Relaxed structures: Pm-3m ZrRu(110) on I-42m Zr3GeO8(101)

6 cells of ZrRu(110) on 3 of Zr3GeO8(101), with [001] along [11-1]; the film is strained by +0.4% and −3.5% in the plane and +0.9% along its normal. The learned potential PET-MAD placed the film on the substrate, for up to three pairs of terminations. DFT then relaxed up to 6 Å on each side of the interface, with the rest of the substrate held and the rest of the film rigid, and the same atoms of each slab alone.

The interface (12 Ge, 96 O, 30 Ru and 66 Zr atoms), relaxed in r2SCAN+rVV10:
204
Lattice="-2.5044 5.7962 0 -12.5221 -5.7962 0 0 0 43.2" pbc="T T F"
O -11.461 -3.133 7.101
O -8.957 2.664 7.101
O -3.948 2.664 7.101
Ge -10.463 -2.103 8.039
Ge -5.454 -2.103 8.039
Ge -2.949 3.693 8.039
O -10.941 -0.425 8.224
O -5.932 -0.425 8.224
O -0.923 -0.425 8.224
O -13.436 0.328 8.307
O -8.428 0.328 8.307
O -3.419 0.328 8.307
Zr -12.431 -4.327 8.641
Zr -9.926 1.469 8.641
Zr -4.917 1.469 8.641
O -13.862 -2.368 8.661
O -8.853 -2.368 8.661
O -6.348 3.428 8.661
O -11.407 -2.605 9.61
O -6.398 -2.605 9.61
O -3.894 3.191 9.61
Zr -12.541 -0.625 9.77
Zr -7.533 -0.625 9.77
Zr -2.524 -0.625 9.77
O -11.505 1.213 10.067
O -6.496 1.213 10.067
O -1.487 1.213 10.067
O -11.475 -4.995 10.743
O -8.97 0.801 10.743
O -3.962 0.801 10.743
Zr -9.96 -3.103 11.04
Zr -7.456 2.693 11.04
Zr -2.447 2.693 11.04
O -13.468 -1.792 11.385
O -8.459 -1.792 11.385
O -5.955 4.005 11.385
O -11.072 -0.944 11.585
O -6.064 -0.944 11.585
O -3.559 4.852 11.585
Ge -12.535 -5.424 12.103
Ge -10.031 0.372 12.103
Ge -5.022 0.372 12.103
O -11.087 1.692 12.668
O -6.078 1.692 12.668
O -1.069 1.692 12.668
O -11.003 -3.256 12.761
O -8.499 2.541 12.761
O -3.49 2.541 12.761
Zr -12.522 -1.971 13.238
Zr -7.513 -1.971 13.238
Zr -5.009 3.825 13.238
O -13.957 0.002 13.478
O -8.949 0.002 13.478
O -3.94 0.002 13.478
O -11.537 -0.457 14.197
O -6.528 -0.457 14.197
O -1.519 -0.457 14.197
Zr -10.018 -4.329 14.368
Zr -7.513 1.468 14.368
Zr -2.504 1.468 14.368
O -9.032 -2.404 14.538
O -6.528 3.392 14.538
O -1.519 3.392 14.538
O -11.453 -2.863 15.257
O -6.444 -2.863 15.257
O -3.94 2.933 15.257
Zr -10.018 -0.889 15.497
Zr -5.009 -0.889 15.497
Zr -2.504 4.907 15.497
O -13.508 0.395 15.974
O -8.499 0.395 15.974
O -3.49 0.395 15.974
O -11.087 1.243 16.067
O -6.078 1.243 16.067
O -1.069 1.243 16.067
Ge -12.522 -3.246 16.626
Ge -7.513 -3.246 16.626
Ge -5.009 2.55 16.626
O -13.591 -1.94 17.185
O -8.582 -1.94 17.185
O -6.078 3.857 17.185
O -11.003 -1.091 17.278
O -5.994 -1.091 17.278
O -3.49 4.705 17.278
Zr -12.522 0.193 17.755
Zr -7.513 0.193 17.755
Zr -2.504 0.193 17.755
O -11.453 -3.629 17.995
O -8.949 2.167 17.995
O -3.94 2.167 17.995
O -9.032 -4.089 18.714
O -6.528 1.707 18.714
O -1.519 1.707 18.714
Zr -10.018 -2.164 18.885
Zr -5.009 -2.164 18.885
Zr -2.504 3.632 18.885
O -14.041 -0.24 19.055
O -9.032 -0.24 19.055
O -4.023 -0.24 19.055
O -11.465 -0.686 19.75
O -6.437 -0.715 19.782
O -3.936 5.126 19.797
Zr -12.543 -4.548 19.988
Zr -10.002 1.267 20.048
Zr -4.988 1.296 20.052
O -11.017 -3.278 20.401
O -8.497 2.549 20.526
O -3.492 2.609 20.518
O -13.628 -2.36 20.621
O -8.584 -2.437 20.589
O -6.096 3.459 20.654
Ge -12.535 -1.058 21.105
Ge -7.52 -1.113 21.115
Ge -2.536 -1 21.153
O -8.669 0.119 21.604
O -3.602 0.318 21.646
O -13.608 0.229 21.683
O -6.087 1.126 21.806
O -0.948 1.129 21.813
O -11.05 1.056 21.881
Zr -10.085 -3.429 22.167
O -11.411 -1.63 22.334
Zr -2.451 2.42 22.322
Zr -7.521 2.525 22.375
O -6.511 -1.474 22.535
O -3.996 4.393 22.554
O -9.113 -1.995 23.343
Zr -9.991 -0.071 23.325
Zr -12.526 -5.698 23.44
O -4.164 -1.606 23.362
O -14.136 -1.812 23.474
Zr -5.177 0.237 23.485
O -9.044 1.827 23.528
O -3.921 1.907 23.581
O -11.21 -4.006 23.742
O -1.227 1.496 24.311
O -6.449 1.832 24.25
Zr -5.059 3.438 24.369
Zr -12.42 -2.465 24.479
Zr -7.447 -2.346 24.508
O -11.475 -0.559 24.554
O -6.49 -0.593 25.046
O -3.774 4.804 25.276
O -10.859 1.83 25.493
Zr -1.39 0.937 26.404
Zr -6.778 1.687 26.416
Zr -10.987 -0.125 26.552
Zr -9.738 -3.056 26.813
Zr -5.372 -1.114 26.783
Ru -8.261 -0.7 26.808
Zr -2.557 3.835 26.789
Ru -4.004 1.378 26.901
Ru -9.335 2.317 26.944
Ru -5.322 4.194 26.896
Ru -12.423 -2.532 26.992
Ru -13.671 0.394 27.021
Zr -11.797 -4.01 29.122
Zr -7.556 -2.071 29.091
Ru -10.281 -1.562 29.119
Zr -12.986 -1.056 29.127
Zr -3.359 -0.087 29.083
Ru -6.122 0.319 29.073
Zr -8.81 0.813 29.053
Ru -11.527 1.332 29.125
Ru -1.943 2.307 29.135
Zr -4.668 2.746 29.062
Ru -7.335 3.22 29.085
Ru -3.219 5.184 29.112
Zr -9.653 -3.023 31.416
Ru -12.366 -2.54 31.416
Zr -5.479 -1.091 31.416
Ru -8.192 -0.608 31.416
Zr -10.905 -0.125 31.416
Ru -13.618 0.358 31.416
Zr -1.305 0.841 31.416
Ru -4.018 1.324 31.416
Zr -6.731 1.807 31.416
Ru -9.444 2.29 31.416
Zr -2.557 3.739 31.416
Ru -5.27 4.222 31.416
Zr -11.739 -3.989 33.773
Zr -7.564 -2.057 33.773
Ru -10.28 -1.576 33.755
Zr -12.991 -1.091 33.773
Zr -3.39 -0.125 33.773
Ru -6.106 0.356 33.755
Zr -8.817 0.841 33.773
Ru -11.532 1.322 33.755
Ru -1.932 2.288 33.755
Zr -4.643 2.773 33.773
Ru -7.358 3.254 33.755
Ru -3.184 5.186 33.755
Ru -12.367 -2.541 35.861
Ru -8.194 -0.609 35.861
Ru -13.62 0.357 35.861
Ru -4.019 1.323 35.861
Ru -9.446 2.289 35.861
Ru -5.272 4.221 35.861
Zr -9.653 -3.025 36.122
Zr -5.479 -1.093 36.122
Zr -10.905 -0.127 36.122
Zr -1.305 0.839 36.122
Zr -6.731 1.805 36.122
Zr -2.557 3.737 36.122

The strained slab of Pm-3m ZrRu(110) alone (30 Ru and 30 Zr atoms), relaxed in r2SCAN+rVV10:
60
Lattice="-2.5044 5.7962 0 -12.5221 -5.7962 0 0 0 23.04" pbc="T T F"
Zr -9.628 -3.028 6.83
Zr -5.453 -1.095 6.829
Zr -10.879 -0.13 6.83
Zr -1.28 0.835 6.831
Zr -6.707 1.802 6.83
Zr -2.532 3.734 6.829
Ru -12.35 -2.55 7.066
Ru -8.176 -0.617 7.066
Ru -13.602 0.349 7.066
Ru -4.003 1.315 7.067
Ru -9.429 2.28 7.066
Ru -5.254 4.213 7.066
Zr -11.714 -3.995 9.182
Zr -7.54 -2.062 9.182
Ru -10.255 -1.58 9.196
Zr -12.966 -1.098 9.182
Zr -3.367 -0.13 9.182
Ru -6.081 0.353 9.196
Zr -8.793 0.836 9.183
Ru -11.507 1.318 9.196
Ru -1.907 2.284 9.196
Zr -4.619 2.768 9.182
Ru -7.333 3.251 9.196
Ru -3.159 5.182 9.196
Zr -9.627 -3.028 11.521
Ru -12.341 -2.545 11.521
Zr -5.454 -1.096 11.521
Ru -8.167 -0.613 11.521
Zr -10.88 -0.13 11.521
Ru -13.593 0.353 11.521
Zr -1.279 0.836 11.521
Ru -3.993 1.319 11.521
Zr -6.706 1.803 11.521
Ru -9.419 2.286 11.521
Zr -2.532 3.735 11.521
Ru -5.245 4.218 11.521
Zr -11.713 -3.994 13.877
Zr -7.539 -2.062 13.877
Ru -10.255 -1.581 13.86
Zr -12.965 -1.096 13.877
Zr -3.365 -0.13 13.877
Ru -6.081 0.351 13.86
Zr -8.791 0.836 13.877
Ru -11.507 1.317 13.86
Ru -1.907 2.283 13.86
Zr -4.617 2.768 13.877
Ru -7.333 3.249 13.86
Ru -3.159 5.181 13.86
Ru -12.342 -2.546 15.965
Ru -8.168 -0.614 15.965
Ru -13.594 0.352 15.965
Ru -3.994 1.318 15.965
Ru -9.42 2.284 15.965
Ru -5.246 4.216 15.965
Zr -9.627 -3.029 16.227
Zr -5.453 -1.097 16.227
Zr -10.879 -0.131 16.227
Zr -1.279 0.835 16.227
Zr -6.705 1.801 16.227
Zr -2.531 3.733 16.227

The interface (12 Ge, 96 O, 30 Ru and 66 Zr atoms), relaxed in r2SCAN+rVV10:
204
Lattice="-2.5044 5.7962 0 -12.5221 -5.7962 0 0 0 43.2" pbc="T T F"
O -11.058 -4.272 7.257
O -8.553 1.524 7.257
O -3.545 1.524 7.257
O -11.574 -0.954 7.59
O -6.565 -0.954 7.59
O -4.061 4.842 7.59
Zr -12.232 -2.787 7.92
Zr -7.223 -2.787 7.92
Zr -4.718 3.009 7.92
O -13.842 -1.387 8.593
O -8.833 -1.387 8.593
O -3.824 -1.387 8.593
Zr -12.566 0.457 8.623
Zr -7.557 0.457 8.623
Zr -2.548 0.457 8.623
O -10.952 1.756 9.087
O -5.943 1.756 9.087
O -0.935 1.756 9.087
O -11.088 -2.951 9.548
O -8.583 2.845 9.548
O -3.574 2.845 9.548
Ge -9.916 -1.658 9.947
Ge -4.907 -1.658 9.947
Ge -2.403 4.138 9.947
O -11.044 -0.433 10.504
O -6.035 -0.433 10.504
O -1.027 -0.433 10.504
O -13.5 0.383 10.514
O -8.491 0.383 10.514
O -3.483 0.383 10.514
Zr -12.533 -4.151 11.026
Zr -10.029 1.646 11.026
Zr -5.02 1.646 11.026
O -13.91 -2.191 11.278
O -8.901 -2.191 11.278
O -6.397 3.605 11.278
O -11.559 -2.633 12.054
O -6.55 -2.633 12.054
O -4.046 3.163 12.054
Zr -12.507 -0.692 12.182
Zr -7.498 -0.692 12.182
Zr -2.49 -0.692 12.182
O -11.539 1.228 12.333
O -6.53 1.228 12.333
O -1.521 1.228 12.333
O -11.453 -5.027 13.058
O -8.949 0.769 13.058
O -3.94 0.769 13.058
Zr -10.018 -3.054 13.298
Zr -7.513 2.743 13.298
Zr -2.504 2.743 13.298
O -13.508 -1.77 13.775
O -8.499 -1.77 13.775
O -5.994 4.027 13.775
O -11.087 -0.921 13.868
O -6.078 -0.921 13.868
O -3.573 4.875 13.868
Ge -12.522 -5.411 14.427
Ge -10.018 0.386 14.427
Ge -5.009 0.386 14.427
O -11.087 1.692 14.986
O -6.078 1.692 14.986
O -1.069 1.692 14.986
O -11.003 -3.256 15.079
O -8.499 2.541 15.079
O -3.49 2.541 15.079
Zr -12.522 -1.971 15.556
Zr -7.513 -1.971 15.556
Zr -5.009 3.825 15.556
O -13.957 0.002 15.796
O -8.949 0.002 15.796
O -3.94 0.002 15.796
O -11.537 -0.457 16.515
O -6.528 -0.457 16.515
O -1.519 -0.457 16.515
Zr -10.018 -4.329 16.686
Zr -7.513 1.468 16.686
Zr -2.504 1.468 16.686
O -9.032 -2.404 16.856
O -6.528 3.392 16.856
O -1.519 3.392 16.856
O -11.453 -2.863 17.575
O -6.444 -2.863 17.575
O -3.94 2.933 17.575
Zr -10.018 -0.889 17.815
Zr -5.009 -0.889 17.815
Zr -2.504 4.907 17.815
O -13.508 0.395 18.292
O -8.499 0.395 18.292
O -3.49 0.395 18.292
O -11.087 1.243 18.385
O -6.078 1.243 18.385
O -1.069 1.243 18.385
Ge -12.522 -3.246 18.944
Ge -7.513 -3.246 18.944
Ge -5.009 2.55 18.944
O -13.585 -1.953 19.509
O -8.594 -1.963 19.512
O -6.063 3.861 19.497
O -6.004 -1.059 19.608
O -3.456 4.751 19.632
O -11 -1.064 19.651
Zr -12.513 0.234 20.046
Zr -7.523 0.247 20.086
Zr -2.53 0.203 20.073
O -8.861 2.147 20.205
O -11.422 -3.674 20.261
O -3.887 2.172 20.272
O -8.987 -4.115 21.105
O -6.484 1.711 21.069
O -1.531 1.692 21.119
Zr -10.002 -2.156 21.227
Zr -5.025 -2.163 21.186
Zr -2.501 3.62 21.227
O -13.909 -0.295 21.433
O -8.989 -0.236 21.419
O -3.998 -0.245 21.375
O -6.389 -0.662 22.189
O -3.847 5.054 22.166
Zr -12.467 -4.604 22.289
O -11.298 -0.712 22.382
Zr -5.016 1.207 22.422
Zr -10.038 1.185 22.476
O -11.045 -3.259 22.688
O -8.626 2.578 22.662
O -3.635 2.656 22.855
O -6.234 3.444 22.944
O -13.694 -2.359 23.033
O -8.713 -2.289 22.989
Ge -7.46 -1.132 23.514
Ge -4.879 4.451 23.488
Ge -12.48 -1.194 23.612
O -3.276 0.11 24.039
O -8.359 0.268 24.149
O -13.195 0.308 24.223
O -0.586 0.985 24.177
O -5.704 1.286 24.305
Zr -9.911 -3.477 24.426
O -10.616 1.425 24.448
Zr -2.316 1.952 24.418
Zr -7.501 2.254 24.404
O -6.564 -1.813 24.851
O -11.786 -2.135 24.965
O -4.499 3.822 25.131
Zr -12.116 -5.009 26.179
Zr -3.481 -0.812 26.486
Zr -8.998 0.078 26.451
Zr -4.949 1.981 26.477
Zr -7.599 -2.82 26.57
Ru -10.302 -2.28 26.732
Zr -13.073 -1.923 26.766
Ru -3.181 4.447 26.789
Ru -6.123 -0.431 26.869
Ru -11.604 0.573 26.92
Ru -2.16 1.614 26.886
Ru -7.491 2.486 26.909
Zr -9.855 -3.82 28.93
Ru -12.533 -3.304 29.015
Zr -5.634 -1.846 29.022
Ru -8.365 -1.411 28.956
Zr -11.047 -0.885 29.037
Ru -13.803 -0.424 29
Zr -1.47 0.061 28.977
Ru -4.193 0.556 28.996
Zr -6.913 1.006 28.999
Ru -9.593 1.512 29.011
Zr -2.778 2.968 29.026
Ru -5.445 3.461 28.988
Zr -11.924 -4.769 31.315
Zr -7.75 -2.837 31.315
Ru -10.463 -2.354 31.315
Zr -13.176 -1.871 31.315
Zr -3.576 -0.905 31.315
Ru -6.289 -0.422 31.315
Zr -9.002 0.061 31.315
Ru -11.715 0.544 31.315
Ru -2.115 1.51 31.315
Zr -4.828 1.993 31.315
Ru -7.541 2.476 31.315
Ru -3.367 4.408 31.315
Zr -9.835 -3.804 33.672
Ru -12.551 -3.322 33.654
Zr -5.661 -1.872 33.672
Ru -8.377 -1.39 33.654
Zr -11.087 -0.906 33.672
Ru -13.803 -0.424 33.654
Zr -1.487 0.06 33.672
Ru -4.203 0.542 33.654
Zr -6.913 1.026 33.672
Ru -9.629 1.508 33.654
Zr -2.739 2.958 33.672
Ru -5.455 3.44 33.654
Ru -10.464 -2.355 35.76
Ru -6.29 -0.423 35.76
Ru -11.717 0.543 35.76
Ru -2.116 1.509 35.76
Ru -7.542 2.475 35.76
Ru -3.368 4.407 35.76
Zr -11.924 -4.771 36.021
Zr -7.75 -2.839 36.021
Zr -13.176 -1.873 36.021
Zr -3.575 -0.907 36.021
Zr -9.002 0.059 36.021
Zr -4.828 1.991 36.021

The interface (12 Ge, 96 O, 30 Ru and 66 Zr atoms), relaxed in r2SCAN+rVV10:
204
Lattice="-2.5044 5.7962 0 -12.5221 -5.7962 0 0 0 43.2" pbc="T T F"
O -14.022 -0.869 7.257
O -9.013 -0.869 7.257
O -4.004 -0.869 7.257
Zr -12.691 0.657 7.844
Zr -7.682 0.657 7.844
Zr -2.673 0.657 7.844
O -10.977 1.69 7.814
O -5.968 1.69 7.814
O -0.959 1.69 7.814
O -10.918 -3.159 8.028
O -8.414 2.637 8.028
O -3.405 2.637 8.028
Ge -10.004 -1.688 8.461
Ge -4.996 -1.688 8.461
Ge -2.491 4.108 8.461
O -11.368 -0.617 8.975
O -6.359 -0.617 8.975
O -1.35 -0.617 8.975
O -13.651 0.505 9.532
O -8.642 0.505 9.532
O -3.633 0.505 9.532
Zr -12.635 -3.873 9.595
Zr -10.13 1.923 9.595
Zr -5.121 1.923 9.595
O -13.947 -2.076 9.866
O -8.938 -2.076 9.866
O -6.434 3.72 9.866
O -11.533 -2.57 10.754
O -6.524 -2.57 10.754
O -4.02 3.226 10.754
Zr -12.533 -0.675 10.976
Zr -7.524 -0.675 10.976
Zr -2.515 -0.675 10.976
O -11.466 1.243 10.999
O -6.457 1.243 10.999
O -1.448 1.243 10.999
O -11.297 -5.012 11.985
O -8.793 0.784 11.985
O -3.784 0.784 11.985
Zr -10.052 -3.097 12.064
Zr -7.547 2.7 12.064
Zr -2.538 2.7 12.064
O -13.508 -1.77 12.54
O -8.499 -1.77 12.54
O -5.994 4.027 12.54
O -11.087 -0.921 12.633
O -6.078 -0.921 12.633
O -3.573 4.875 12.633
Ge -12.522 -5.411 13.192
Ge -10.018 0.386 13.192
Ge -5.009 0.386 13.192
O -11.003 -3.256 13.844
O -11.087 1.692 13.751
O -6.078 1.692 13.751
O -1.069 1.692 13.751
O -8.499 2.541 13.844
O -3.49 2.541 13.844
Zr -12.522 -1.971 14.321
Zr -7.513 -1.971 14.321
Zr -5.009 3.825 14.321
O -13.957 0.002 14.561
O -8.949 0.002 14.561
O -3.94 0.002 14.561
O -11.537 -0.457 15.28
O -6.528 -0.457 15.28
O -1.519 -0.457 15.28
Zr -10.018 -4.329 15.451
Zr -7.513 1.468 15.451
Zr -2.504 1.468 15.451
O -9.032 -2.404 15.621
O -6.528 3.392 15.621
O -1.519 3.392 15.621
O -11.453 -2.863 16.34
O -6.444 -2.863 16.34
O -3.94 2.933 16.34
Zr -10.018 -0.889 16.58
Zr -5.009 -0.889 16.58
Zr -2.504 4.907 16.58
O -13.508 0.395 17.057
O -8.499 0.395 17.057
O -3.49 0.395 17.057
O -11.087 1.243 17.15
O -6.078 1.243 17.15
O -1.069 1.243 17.15
Ge -12.522 -3.246 17.709
Ge -7.513 -3.246 17.709
Ge -5.009 2.55 17.709
O -13.591 -1.94 18.268
O -8.582 -1.94 18.268
O -6.078 3.857 18.268
O -11.003 -1.091 18.361
O -5.994 -1.091 18.361
O -3.49 4.705 18.361
Zr -12.522 0.193 18.838
Zr -7.513 0.193 18.838
Zr -2.504 0.193 18.838
O -11.453 -3.629 19.078
O -8.949 2.167 19.078
O -3.94 2.167 19.078
O -9.033 -4.095 19.805
O -6.513 1.692 19.792
O -1.525 1.72 19.817
Zr -5.004 -2.175 19.942
Zr -10.017 -2.166 19.957
Zr -2.507 3.645 19.991
O -14.044 -0.216 20.133
O -9.055 -0.242 20.095
O -4.034 -0.244 20.091
O -6.446 -0.732 20.824
O -11.417 -0.661 20.929
O -3.92 5.121 20.874
Zr -12.54 -4.5 21.113
Zr -10.003 1.258 21.101
Zr -4.967 1.276 21.096
O -8.473 2.523 21.541
O -11.029 -3.193 21.563
O -3.495 2.584 21.621
O -6.06 3.378 21.645
O -8.586 -2.408 21.664
O -13.628 -2.328 21.706
Ge -12.537 -1.063 22.244
Ge -7.493 -1.117 22.193
Ge -2.478 -1.133 22.221
O -8.592 0.176 22.673
O -3.574 0.174 22.65
O -13.567 0.286 22.748
O -6.047 1.044 22.868
O -10.943 1.161 22.997
O -1.001 1.233 22.953
Zr -10.005 -3.373 23.326
Zr -7.455 2.419 23.31
O -6.386 -1.616 23.492
Zr -2.568 2.485 23.52
O -11.518 -1.543 23.638
O -3.86 4.362 23.564
Zr -5 -0.192 24.264
Zr -10.014 -0.133 24.344
O -6.368 3.866 24.322
O -9.092 -1.957 24.441
Zr -0.069 0.054 24.389
O -14.023 -1.846 24.575
O -4.097 1.738 24.602
O -11.21 -3.989 24.87
O -8.257 1.448 24.961
Zr -12.347 -2.252 25.868
Zr -5.16 4.355 26.173
Zr -9.164 2.686 26.54
Zr -3.696 1.59 26.616
Ru -9.18 -2.435 26.715
Zr -7.874 -0.172 26.665
Ru -1.101 1.102 26.709
Ru -2.316 4.064 26.68
Zr -10.772 -4.947 26.753
Ru -10.705 0.252 26.807
Ru -5.23 -0.697 26.874
Ru -6.404 2.193 26.96
Zr -10.079 -1.24 28.913
Zr -1.624 2.668 28.909
Zr -2.962 5.523 28.929
Ru -11.484 -3.639 28.966
Ru -7.316 -1.693 29.018
Ru -12.756 -0.743 28.998
Ru -3.106 0.219 29.032
Zr -5.816 0.728 29.024
Ru -8.57 1.21 28.978
Zr -11.248 1.715 28.986
Ru -4.337 3.142 28.966
Zr -7.063 3.624 28.998
Ru -9.393 -2.66 31.292
Zr -12.106 -2.177 31.292
Ru -5.218 -0.728 31.292
Zr -7.932 -0.245 31.292
Ru -10.645 0.238 31.292
Zr -13.358 0.721 31.292
Ru -1.044 1.204 31.292
Zr -3.758 1.687 31.292
Ru -6.471 2.17 31.292
Zr -9.184 2.653 31.292
Ru -2.297 4.102 31.292
Zr -5.01 4.585 31.292
Ru -11.481 -3.628 33.631
Ru -7.307 -1.696 33.631
Zr -10.017 -1.211 33.648
Ru -12.733 -0.73 33.631
Ru -3.132 0.236 33.631
Zr -5.843 0.721 33.648
Ru -8.559 1.202 33.631
Zr -11.269 1.687 33.648
Zr -1.669 2.653 33.648
Ru -4.385 3.134 33.631
Zr -7.095 3.619 33.648
Zr -2.921 5.551 33.648
Ru -9.394 -2.661 35.736
Ru -5.22 -0.729 35.736
Ru -10.646 0.237 35.736
Ru -1.046 1.203 35.736
Ru -6.472 2.169 35.736
Ru -2.298 4.101 35.736
Zr -12.105 -2.179 35.998
Zr -7.931 -0.247 35.998
Zr -13.358 0.719 35.998
Zr -3.757 1.685 35.998
Zr -9.184 2.651 35.998
Zr -5.009 4.583 35.998
